Relaxed crystal structures

Hf4ON (P21/c), relaxed in r2SCAN+rVV10:
{"group": "P2_1/c", "cell": {"a": 6.367, "b": 5.081, "c": 6.454, "beta": 119.57}, "sites": [["Hf", "4e", 0.1717, 0.2471, 0.8364], ["Hf", "4e", 0.3354, 0.7476, 0.165], ["O", "2a", 0, 0, 0], ["N", "2b", 0.5, 0, 0]]}

GaHf3N2 (P63/mmc), relaxed in r2SCAN+rVV10:
{"group": "P6_3/mmc", "cell": {"a": 3.173, "c": 19.228}, "sites": [["Ga", "2b", 0, 0, 0.25], ["Hf", "2a", 0, 0, 0], ["Hf", "4f", "1/3", "2/3", 0.1363], ["N", "4f", "1/3", "2/3", 0.5668]]}

Ti6ON2 (P-31m), relaxed in r2SCAN+rVV10:
{"group": "P-31m", "cell": {"a": 5.16, "c": 4.753}, "sites": [["Ti", "6k", 0.3371, 0, 0.2532], ["O", "1a", 0, 0, 0], ["N", "2c", "1/3", "2/3", 0]]}

Ti6ON2 (P42/mnm), relaxed in r2SCAN+rVV10:
{"group": "P4_2/mnm", "cell": {"a": 4.928, "c": 9.02}, "sites": [["O", "2a", 0, 0, 0], ["N", "4e", 0, 0, 0.3329], ["Ti", "4f", 0.2983, 0.2983, 0], ["Ti", "8j", 0.2942, 0.2942, 0.3325]]}

Ti6ON2 (Pnnm), relaxed in r2SCAN+rVV10:
{"group": "Pnnm", "cell": {"a": 5.023, "b": 4.838, "c": 8.992}, "sites": [["O", "2a", 0, 0, 0], ["N", "4e", 0, 0, 0.3327], ["Ti", "4g", 0.3188, 0.2784, 0], ["Ti", "8h", 0.3141, 0.2742, 0.3326]]}

Hf4ON (P2/m), relaxed in r2SCAN+rVV10:
{"group": "P2/m", "cell": {"a": 5.604, "b": 3.187, "c": 5.084, "beta": 90.3}, "sites": [["O", "1a", 0, 0, 0], ["N", "1h", 0.5, 0.5, 0.5], ["Hf", "2m", 0.3384, 0, 0.2537], ["Hf", "2n", 0.1714, 0.5, 0.7457]]}
